Relaxed structures: I4/mmm Ca4Sb2O(001) on Immm LiC(101)

4 cells of Ca4Sb2O(001) on 6 of LiC(101), with [010] along [010]; the film is strained by +2.9% and +2.8% in the plane and −1.4% along its normal. The learned potential PET-MAD placed the film on the substrate, for up to three pairs of terminations. DFT then relaxed up to 6 Å on each side of the interface, with the rest of the substrate held and the rest of the film rigid, and the same atoms of each slab alone.

The interface (84 C, 48 Ca, 84 Li, 12 O and 24 Sb atoms), relaxed in r2SCAN+rVV10:
252
Lattice="2.8858 3.8507 0 -15.4145 11.552 0 0 0 56" pbc="T T F"
Li -3.536 2.652 6.83
Li 0.476 2.652 6.83
Li -8.674 6.503 6.83
Li -4.662 6.503 6.83
Li -13.812 10.354 6.83
Li -9.8 10.354 6.83
C -1.488 1.899 7.351
C -3.365 4.753 7.353
C 0.647 4.753 7.353
C -6.626 5.75 7.351
C -2.614 5.75 7.351
C -8.504 8.604 7.353
C -4.492 8.604 7.353
C -11.764 9.601 7.351
C -7.752 9.601 7.351
C -13.642 12.455 7.353
C -9.63 12.455 7.353
C -12.89 13.451 7.351
Li -0.165 0.128 8.065
Li -5.303 3.979 8.065
Li -1.291 3.979 8.065
Li -10.441 7.83 8.065
Li -6.429 7.829 8.065
Li -11.567 11.68 8.065
Li -3.135 5.354 9.614
Li 0.877 5.354 9.614
Li -8.273 9.205 9.614
Li -4.261 9.205 9.614
Li -13.411 13.055 9.614
Li -9.399 13.055 9.614
C 0.087 0.717 10.339
C -1.79 3.572 10.339
C 2.222 3.572 10.339
C -5.051 4.568 10.339
C -1.039 4.568 10.339
C -6.928 7.423 10.339
C -2.916 7.423 10.339
C -10.19 8.419 10.339
C -6.178 8.419 10.339
C -12.066 11.273 10.339
C -8.054 11.273 10.339
C -11.316 12.269 10.339
Li -3.701 2.777 11.048
Li 0.311 2.777 11.048
Li -8.84 6.628 11.048
Li -4.828 6.628 11.048
Li -13.978 10.478 11.048
Li -9.966 10.478 11.048
Li -0.411 0.308 12.59
Li -5.549 4.159 12.59
Li -1.537 4.159 12.59
Li -10.687 8.009 12.59
Li -6.675 8.009 12.59
Li -11.813 11.86 12.59
C -0.19 2.367 13.3
C -3.451 3.369 13.3
C 0.561 3.369 13.3
C -5.328 6.217 13.3
C -1.316 6.217 13.3
C -8.589 7.219 13.3
C -4.577 7.219 13.3
C -10.466 10.068 13.3
C -6.454 10.068 13.3
C -13.727 11.07 13.3
C -9.715 11.07 13.3
C -11.592 13.919 13.3
Li -2.104 1.577 14.011
Li -7.242 5.427 14.011
Li -3.23 5.427 14.011
Li -12.38 9.278 14.011
Li -8.368 9.278 14.011
Li -13.506 13.129 14.011
Li -3.95 2.96 15.562
Li 0.062 2.96 15.562
Li -9.088 6.811 15.562
Li -5.076 6.811 15.562
Li -14.226 10.662 15.562
Li -10.214 10.662 15.562
C -1.852 2.17 16.273
C -3.729 5.019 16.273
C 0.283 5.019 16.273
C -6.99 6.021 16.273
C -2.978 6.021 16.273
C -8.867 8.87 16.273
C -4.855 8.87 16.273
C -12.128 9.872 16.273
C -8.117 9.872 16.273
C -14.005 12.72 16.273
C -9.993 12.72 16.273
C -13.255 13.722 16.273
Li -0.505 0.378 16.984
Li -5.643 4.229 16.984
Li -1.631 4.229 16.984
Li -10.781 8.08 16.984
Li -6.769 8.08 16.984
Li -11.907 11.93 16.984
Li -2.351 1.762 18.535
Li -7.489 5.613 18.535
Li -3.477 5.613 18.535
Li -12.628 9.463 18.535
Li -8.616 9.463 18.535
Li -13.754 13.314 18.535
C -0.253 0.972 19.246
C -2.13 3.821 19.246
C 1.882 3.821 19.246
C -5.391 4.823 19.246
C -1.379 4.823 19.246
C -7.268 7.672 19.246
C -3.256 7.672 19.246
C -10.53 8.673 19.246
C -6.518 8.673 19.246
C -12.406 11.522 19.246
C -8.395 11.522 19.246
C -11.656 12.524 19.246
Li -4.044 3.031 19.957
Li -0.032 3.031 19.957
Li -9.182 6.881 19.957
Li -5.17 6.881 19.957
Li -14.32 10.732 19.957
Li -10.309 10.732 19.957
Li -0.771 0.578 21.504
Li -1.886 4.408 21.521
Li -3.013 8.248 21.502
Li -11.025 8.272 21.521
Li -7.037 8.277 21.504
Li -12.142 12.127 21.502
C -0.556 2.635 22.225
C -3.788 3.601 22.237
C 0.193 3.636 22.235
C -5.681 6.456 22.16
C -8.951 7.492 22.225
C -4.936 7.459 22.164
C -10.786 10.324 22.237
C -6.815 10.344 22.235
C -14.057 11.34 22.16
C -11.925 14.194 22.164
C -1.66 6.458 22.258
C -10.044 11.33 22.257
Li -3.588 5.679 22.917
Li -12.724 9.548 22.916
Li -4.741 9.53 22.862
Li -13.859 13.425 22.862
Li 0.448 5.665 22.969
Li -8.691 9.529 22.97
Li -5.491 7.079 24.369
Li -14.604 10.981 24.369
Li -0.367 3.129 24.585
Li -1.385 7.004 24.552
Li -9.373 7.169 24.586
Li -10.49 10.91 24.552
C -7.378 6.192 25.02
C -14.283 13.041 25.021
C -4.029 5.372 25.087
C -5.248 9.053 25.131
C -12.553 10.057 25.085
C -13.544 14.043 25.132
C -2.312 2.158 25.253
C -3.404 6.437 25.289
C -8.989 9.307 25.255
C -10.512 13.008 25.283
Li -5.969 4.663 25.468
Li -12.416 12.12 25.454
C -0.237 5.129 25.627
C -8.372 10.334 25.625
Li -0.654 0.668 25.935
Li -7.092 8.135 25.935
Li -2.337 4.345 26.057
Li -11.096 8.716 26.057
Ca -0.104 4.686 28.306
Ca -4.047 7.353 28.282
Ca -7.918 10.324 28.305
Ca -11.584 13.359 28.283
Sb 0.314 1.212 28.621
Sb -7.35 7.046 28.621
Sb -3.519 4.106 28.651
Sb -11.204 9.911 28.652
Ca 1.782 3.157 30.827
O -0.144 4.605 30.818
Ca -5.455 5.556 30.828
O -3.999 7.481 30.761
Ca -5.92 8.941 30.826
O -7.85 10.383 30.819
Ca -13.139 11.362 30.828
O -11.693 13.276 30.762
Ca -1.578 2.681 30.857
Ca -2.07 6.043 30.852
Ca -9.291 8.448 30.858
Ca -9.771 11.828 30.852
Sb 0.343 1.235 33.067
Sb -3.51 4.123 33.067
Sb -7.364 7.011 33.067
Sb -11.217 9.899 33.067
Ca -0.142 4.605 33.472
Ca -3.996 7.493 33.472
Ca -7.849 10.381 33.472
Ca -11.703 13.269 33.472
Ca 0.342 1.236 36.238
Ca -3.512 4.124 36.238
Ca -7.366 7.012 36.238
Ca -11.219 9.9 36.238
Sb -0.143 4.604 36.643
Sb -3.997 7.492 36.643
Sb -7.851 10.38 36.643
Sb -11.704 13.268 36.643
O 0.341 1.237 38.862
Ca -1.586 2.679 38.864
Ca 1.786 3.161 38.862
O -3.512 4.125 38.862
Ca -5.44 5.566 38.864
Ca -2.068 6.049 38.862
O -7.366 7.013 38.862
Ca -9.294 8.454 38.864
Ca -5.922 8.937 38.862
O -11.22 9.901 38.862
Ca -13.147 11.342 38.864
Ca -9.775 11.825 38.862
Sb -0.141 4.604 41.083
Sb -3.994 7.492 41.083
Sb -7.848 10.38 41.083
Sb -11.701 13.268 41.083
Ca 0.342 1.235 41.488
Ca -3.512 4.123 41.488
Ca -7.366 7.011 41.488
Ca -11.219 9.899 41.488
Ca -0.142 4.606 44.254
Ca -3.996 7.494 44.254
Ca -7.85 10.382 44.254
Ca -11.703 13.27 44.254
Sb 0.34 1.235 44.66
Sb -3.513 4.123 44.66
Sb -7.367 7.011 44.66
Sb -11.22 9.899 44.66
Ca -1.583 2.68 46.871
Ca 1.784 3.16 46.872
O -0.144 4.604 46.922
Ca -5.437 5.568 46.871
Ca -2.069 6.048 46.872
O -3.998 7.492 46.922
Ca -9.29 8.456 46.871
Ca -5.923 8.936 46.872
O -7.851 10.38 46.922
Ca -13.144 11.344 46.871
Ca -9.777 11.824 46.872
O -11.705 13.268 46.922
Sb 0.34 1.234 49.104
Sb -3.514 4.122 49.104
Sb -7.368 7.01 49.104
Sb -11.221 9.898 49.104
Ca -0.14 4.606 49.331
Ca -3.993 7.495 49.331
Ca -7.847 10.383 49.331
Ca -11.701 13.271 49.331

The strained slab of I4/mmm Ca4Sb2O(001) alone (48 Ca, 12 O and 24 Sb atoms), relaxed in r2SCAN+rVV10:
84
Lattice="2.8858 3.8507 0 -15.4145 11.552 0 0 0 34.56" pbc="T T F"
Ca -0.19 4.645 6.803
Ca -4.043 7.532 6.803
Ca -7.898 10.42 6.804
Ca -11.749 13.305 6.806
Sb 0.29 1.272 7.032
Sb -3.563 4.161 7.032
Sb -7.418 7.048 7.032
Sb -11.269 9.936 7.033
O -0.191 4.643 9.212
O -4.045 7.53 9.213
O -7.899 10.418 9.213
O -11.752 13.307 9.215
Ca -1.633 2.716 9.269
Ca 1.735 3.197 9.269
Ca -5.487 5.604 9.27
Ca -2.119 6.084 9.269
Ca -9.34 8.491 9.27
Ca -5.973 8.972 9.27
Ca -13.195 11.378 9.271
Ca -9.826 11.861 9.272
Sb 0.293 1.273 11.493
Sb -3.561 4.161 11.493
Sb -7.415 7.049 11.493
Sb -11.268 9.937 11.493
Ca -0.193 4.643 11.898
Ca -4.046 7.53 11.898
Ca -7.9 10.418 11.898
Ca -11.754 13.307 11.898
Ca 0.291 1.274 14.664
Ca -3.563 4.162 14.664
Ca -7.416 7.05 14.664
Ca -11.27 9.938 14.664
Sb -0.194 4.642 15.07
Sb -4.048 7.53 15.07
Sb -7.901 10.418 15.07
Sb -11.755 13.306 15.07
O 0.291 1.275 17.289
Ca -1.637 2.716 17.29
Ca 1.735 3.198 17.289
O -3.563 4.163 17.289
Ca -5.491 5.604 17.29
Ca -2.119 6.087 17.289
O -7.417 7.051 17.289
Ca -9.344 8.492 17.29
Ca -5.972 8.975 17.289
O -11.27 9.939 17.289
Ca -13.198 11.38 17.29
Ca -9.826 11.863 17.289
Sb -0.191 4.642 19.509
Sb -4.045 7.53 19.509
Sb -7.898 10.418 19.509
Sb -11.752 13.306 19.509
Ca 0.291 1.273 19.915
Ca -3.562 4.161 19.915
Ca -7.416 7.049 19.915
Ca -11.27 9.937 19.915
Ca -0.193 4.643 22.681
Ca -4.047 7.531 22.681
Ca -7.9 10.419 22.681
Ca -11.754 13.307 22.681
Sb 0.29 1.273 23.086
Sb -3.564 4.161 23.086
Sb -7.417 7.049 23.086
Sb -11.271 9.937 23.086
Ca -1.634 2.718 25.298
Ca 1.734 3.197 25.299
O -0.194 4.642 25.349
Ca -5.487 5.606 25.298
Ca -2.12 6.085 25.299
O -4.048 7.53 25.349
Ca -9.341 8.494 25.298
Ca -5.974 8.973 25.299
O -7.902 10.418 25.349
Ca -13.195 11.382 25.298
Ca -9.827 11.861 25.299
O -11.755 13.306 25.349
Sb 0.289 1.272 27.53
Sb -3.565 4.16 27.53
Sb -7.418 7.048 27.53
Sb -11.272 9.936 27.53
Ca -0.19 4.644 27.757
Ca -4.044 7.532 27.757
Ca -7.898 10.42 27.757
Ca -11.751 13.308 27.757
